Relaxed crystal structures

Zr2Ti5N8 (C2/m), relaxed in r2SCAN:
{"group": "C2/m", "cell": {"a": 10.665, "b": 6.115, "c": 6.107, "beta": 126.2}, "sites": [["Zr", "4f", 0.25, 0.25, 0.5], ["Ti", "4e", 0.25, 0.25, 0], ["Ti", "2d", 0, 0.5, 0.5], ["Ti", "2c", 0, 0, 0.5], ["Ti", "2b", 0, 0.5, 0], ["N", "4i", 0.2612, 0, 0.25], ["N", "4i", 0.2496, 0, 0.7606], ["N", "8j", 0.9942, 0.2603, 0.2546]]}

Mg2Ti5N8 (C2/m), relaxed in r2SCAN:
{"group": "C2/m", "cell": {"a": 10.495, "b": 5.948, "c": 5.97, "beta": 125.46}, "sites": [["Mg", "4f", 0.25, 0.25, 0.5], ["Ti", "4e", 0.25, 0.25, 0], ["Ti", "2d", 0, 0.5, 0.5], ["Ti", "2c", 0, 0, 0.5], ["Ti", "2b", 0, 0.5, 0], ["N", "4i", 0.2642, 0, 0.2461], ["N", "4i", 0.2498, 0, 0.7573], ["N", "8j", 0.9932, 0.2577, 0.2511]]}

Zr2Ti5N8 (P-1), relaxed in r2SCAN:
{"group": "P-1", "cell": {"a": 6.106, "b": 5.256, "c": 5.318, "alpha": 99.47, "beta": 73.22, "gamma": 90.08}, "sites": [["Zr", "2i", 0.2438, 0.4984, 0.0033], ["Ti", "2i", 0.1227, 0.2317, 0.4887], ["Ti", "2i", 0.3665, 0.76, 0.5232], ["Ti", "1d", 0.5, 0, 0], ["N", "2i", 0.3286, 0.12, 0.7326], ["N", "2i", 0.1946, 0.8756, 0.2676], ["N", "2i", 0.9313, 0.386, 0.2732], ["N", "2i", 0.4343, 0.3667, 0.2588]]}

Zr2Ti5N8 (C2/m), relaxed in r2SCAN:
{"group": "C2/m", "cell": {"a": 10.452, "b": 6.118, "c": 5.328, "beta": 109.52}, "sites": [["Zr", "4e", 0.25, 0.25, 0], ["Ti", "4h", 0, 0.2447, 0.5], ["Ti", "4i", 0.2413, 0, 0.4766], ["Ti", "2b", 0, 0.5, 0], ["N", "4i", 0.1251, 0, 0.7233], ["N", "4i", 0.3809, 0, 0.26], ["N", "8j", 0.1278, 0.2632, 0.2683]]}

Y2Ti5N8 (P-1), relaxed in r2SCAN:
{"group": "P-1", "cell": {"a": 6.212, "b": 5.353, "c": 5.484, "alpha": 99.35, "beta": 73.09, "gamma": 90.19}, "sites": [["Y", "2i", 0.2438, 0.4992, -0.004], ["Ti", "2i", 0.116, 0.2395, 0.4802], ["Ti", "2i", 0.368, 0.7737, 0.5201], ["Ti", "1d", 0.5, 0, 0], ["N", "2i", 0.3388, 0.111, 0.7268], ["N", "2i", 0.1959, 0.8847, 0.2813], ["N", "2i", 0.9258, 0.3903, 0.297], ["N", "2i", 0.4332, 0.3491, 0.2582]]}
